Relaxed surfaces of MgSiN2 (Pna21)

Miller indices refer to the conventional cell with roughly a = 5.3 Å, b = 6.5 Å, c = 5.0 Å. A slab's termination, or an adsorbate's site, needn't be the most stable one. Unless it was free, the lattice is the bulk crystal's, which may come from another functional.

A (100) slab (12 Mg, 24 N and 12 Si atoms), relaxed in r2SCAN+rVV10 with the first 22 atoms held:
48
Lattice="4.9768 0 0 0 6.4469 0 0 0 28.6265" pbc="T T F"
Si 0.001 4.032 10.736
Mg 4.916 0.792 10.809
N 2.043 1.003 10.94
N 4.531 4.226 12.424
Si 2.489 0.809 12.627
Mg 2.428 4.015 12.554
N 4.218 0.616 12.742
N 1.73 5.831 13.253
Mg 4.916 2.432 13.441
Si 0.001 5.638 13.367
N 2.043 2.221 13.571
N 4.531 5.444 15.055
Mg 2.428 5.655 15.185
Si 2.489 2.415 15.259
N 4.218 2.608 15.374
N 1.73 3.839 15.884
Si 0.001 4.032 15.999
Mg 4.916 0.792 16.073
N 2.043 1.003 16.203
N 4.531 4.226 17.687
Mg 2.428 4.015 17.817
Si 2.489 0.809 17.891
Mg 2.505 4.043 7.244
N 4.516 4.171 7.206
N 4.222 0.615 7.557
Si 2.604 0.742 7.764
N 1.718 5.802 7.99
Mg 4.92 2.453 8.098
Si 4.936 5.546 8.056
N 2.026 2.238 8.302
N 4.557 5.458 9.822
Si 2.507 2.429 10.026
Mg 2.44 5.604 9.99
N 4.224 2.604 10.114
N 1.73 3.825 10.641
N 4.218 0.601 17.986
N 1.735 5.827 18.512
Mg 4.928 2.38 18.637
Si 0.019 5.652 18.6
N 2.069 2.235 18.804
N 4.515 5.461 20.325
Mg 2.432 5.677 20.528
Si 2.447 2.323 20.57
N 4.207 2.578 20.636
Si 0.116 3.965 20.862
N 1.733 3.839 21.069
Mg 0.017 0.82 21.383
N 2.028 0.947 21.42
